Relaxed structures: P63/mmc Ti(10-10) on P4/nmm LaOCl(001)

6 cells of Ti(10-10) on 5 of LaOCl(001), with [0001] along [120]; the film is strained by +4.3% and −1.2% in the plane and −1.8% along its normal. The learned potential PET-MAD placed the film on the substrate, for up to three pairs of terminations. DFT then relaxed up to 6 Å on each side of the interface, with the rest of the substrate held and the rest of the film rigid, and the same atoms of each slab alone.

The interface (Cl30La30O30Ti60), relaxed in r2SCAN+rVV10:
150
Lattice="4.0991 8.1982 0 -8.1982 4.0991 0 0 0 44.8" pbc="T T F"
Cl -6.151 4.102 6.777
Cl -2.051 4.102 6.777
Cl 2.048 4.102 6.777
Cl -2.051 8.201 6.777
Cl 2.048 8.201 6.777
La -4.096 2.049 8.191
La 0.003 2.049 8.191
La -4.096 6.148 8.191
La 0.003 6.148 8.191
La -4.096 10.247 8.191
O -2.045 2.05 9.402
O -8.193 4.1 9.405
O -4.094 4.1 9.405
O 0.005 4.1 9.405
O -6.144 6.149 9.402
O -2.045 6.149 9.402
O 2.054 6.149 9.402
O -4.094 8.199 9.405
O 0.005 8.199 9.405
O -2.045 10.248 9.402
La -6.146 4.101 10.613
La -2.047 4.101 10.613
La -6.146 8.2 10.613
La -2.047 8.2 10.613
La 2.052 8.2 10.613
Cl -4.099 2.05 11.966
Cl 0 2.05 11.966
Cl -4.099 6.149 11.966
Cl 0 6.149 11.966
Cl -4.099 10.248 11.966
Cl -6.149 4.099 13.768
Cl -2.05 4.099 13.768
Cl 2.05 4.099 13.768
Cl -2.05 8.198 13.768
Cl 2.05 8.198 13.768
La -4.099 2.05 15.099
La 0 2.05 15.099
La -4.099 6.149 15.099
La 0 6.149 15.099
La -4.099 10.248 15.099
O 0 0 16.311
O -2.05 2.05 16.311
O -4.099 4.099 16.311
O 0 4.099 16.311
O -6.149 6.149 16.311
O -2.05 6.149 16.311
O 2.05 6.149 16.311
O -4.099 8.198 16.311
O 0 8.198 16.311
O -2.05 10.248 16.311
La -6.149 4.099 17.524
La -2.05 4.099 17.524
La 2.05 4.099 17.524
La -2.05 8.198 17.524
La 2.05 8.198 17.524
Cl -4.099 2.05 18.855
Cl 0 2.05 18.855
Cl -4.099 6.149 18.855
Cl 0 6.149 18.855
Cl -4.099 10.248 18.855
Cl -6.149 4.099 20.657
Cl -2.05 4.099 20.657
Cl 2.05 4.099 20.657
Cl -2.05 8.198 20.657
Cl 2.05 8.198 20.657
La 0.001 2.05 21.984
La -4.101 2.054 21.98
La -4.094 6.145 21.979
La 0.018 6.161 21.992
La -4.115 10.236 21.992
O -2.077 2.05 23.165
O -4.098 4.1 23.163
O 0.017 4.135 23.168
O -6.12 6.149 23.164
O 2.051 6.149 23.239
O -2.036 6.163 23.237
O -2.06 10.235 23.237
O -4.115 12.261 23.169
O -4.102 8.191 23.254
O 0.005 8.206 23.256
La -6.157 4.086 24.398
La -2.039 4.114 24.398
La -6.151 8.173 24.433
La -2.049 8.199 24.419
La 2.054 8.222 24.434
Cl 0.001 2.049 25.317
Cl -4.053 2.286 25.846
Cl -4.143 5.923 25.85
Cl 0.154 6.154 25.909
Cl -4.246 10.232 25.911
Ti 0.003 2.042 27.656
Ti 2.054 6.142 27.692
Ti -2.65 3.066 27.876
Ti -5.536 5.117 27.882
Ti -0.705 7.591 27.862
Ti -3.382 8.793 27.866
Ti -0.442 4.755 28.114
Ti -3.649 11.629 28.114
Ti -2.895 6.016 28.24
Ti -1.194 10.368 28.235
Ti -5.986 7.665 28.575
Ti 1.887 8.72 28.578
Ti -1.247 2.76 30.145
Ti -4.089 4.087 30.057
Ti -6.937 5.419 30.144
Ti 0.637 6.674 30.071
Ti -2.037 8.187 30.141
Ti -4.725 9.703 30.069
Ti -4.451 6.829 30.71
Ti 0.359 9.553 30.717
Ti -1.763 5.468 30.84
Ti -2.329 10.912 30.837
Ti 1.095 4.095 30.932
Ti 3.014 8.186 30.931
Ti 0.017 2.035 32.608
Ti -2.716 3.401 32.608
Ti -5.449 4.768 32.608
Ti 2.066 6.134 32.608
Ti -0.666 7.5 32.608
Ti -3.399 8.867 32.608
Ti -0.326 4.767 33.354
Ti -3.058 6.134 33.354
Ti -5.791 7.5 33.354
Ti 1.724 8.866 33.354
Ti -1.009 10.233 33.354
Ti -3.742 11.599 33.354
Ti -1.353 2.725 35.107
Ti -4.086 4.092 35.107
Ti -6.819 5.458 35.107
Ti 0.696 6.824 35.107
Ti -2.037 8.191 35.107
Ti -4.769 9.557 35.107
Ti 1.038 4.088 35.813
Ti -1.695 5.454 35.813
Ti -4.428 6.82 35.813
Ti 3.087 8.187 35.813
Ti 0.355 9.553 35.813
Ti -2.378 10.919 35.813
Ti 0.009 2.042 37.456
Ti -2.724 3.408 37.456
Ti -5.457 4.774 37.456
Ti 2.058 6.141 37.456
Ti -0.674 7.507 37.456
Ti -3.407 8.874 37.456
Ti -0.335 4.771 38.171
Ti -3.068 6.138 38.171
Ti -5.801 7.504 38.171
Ti 1.714 8.871 38.171
Ti -1.018 10.237 38.171
Ti -3.751 11.603 38.171

The strained slab of P63/mmc Ti(10-10) alone (Ti60), relaxed in r2SCAN+rVV10:
60
Lattice="4.0991 8.1982 0 -8.1982 4.0991 0 0 0 24" pbc="T T F"
Ti -0.007 2.044 6.727
Ti -2.744 3.413 6.728
Ti -5.455 4.77 6.726
Ti 2.049 6.141 6.727
Ti -0.679 7.504 6.726
Ti -3.429 8.879 6.728
Ti -0.345 4.777 7.457
Ti -3.076 6.145 7.457
Ti -5.812 7.508 7.457
Ti 1.705 8.876 7.457
Ti -1.028 10.24 7.457
Ti -3.759 11.61 7.457
Ti -1.368 2.728 9.152
Ti -4.101 4.094 9.154
Ti -6.831 5.459 9.152
Ti 0.683 6.826 9.153
Ti -2.05 8.192 9.152
Ti -4.786 9.56 9.153
Ti 1.022 4.093 9.855
Ti -1.71 5.461 9.855
Ti -4.442 6.828 9.854
Ti 3.073 8.194 9.855
Ti 0.34 9.56 9.855
Ti -2.393 10.925 9.855
Ti 0 2.043 11.625
Ti -2.733 3.409 11.625
Ti -5.465 4.776 11.625
Ti 2.05 6.142 11.625
Ti -0.683 7.509 11.625
Ti -3.416 8.875 11.625
Ti -0.342 4.776 12.371
Ti -3.075 6.142 12.371
Ti -5.808 7.508 12.371
Ti 1.707 8.875 12.371
Ti -1.026 10.241 12.371
Ti -3.758 11.607 12.371
Ti -1.37 2.733 14.124
Ti -4.103 4.1 14.124
Ti -6.836 5.466 14.124
Ti 0.679 6.833 14.124
Ti -2.053 8.199 14.124
Ti -4.786 9.565 14.124
Ti 1.021 4.096 14.83
Ti -1.712 5.462 14.83
Ti -4.444 6.829 14.83
Ti 3.071 8.195 14.83
Ti 0.338 9.562 14.83
Ti -2.395 10.928 14.83
Ti -0.008 2.05 16.472
Ti -2.741 3.416 16.472
Ti -5.473 4.783 16.472
Ti 2.042 6.149 16.472
Ti -0.691 7.515 16.472
Ti -3.424 8.882 16.472
Ti -0.352 4.78 17.188
Ti -3.085 6.146 17.188
Ti -5.817 7.513 17.188
Ti 1.698 8.879 17.188
Ti -1.035 10.245 17.188
Ti -3.768 11.612 17.188
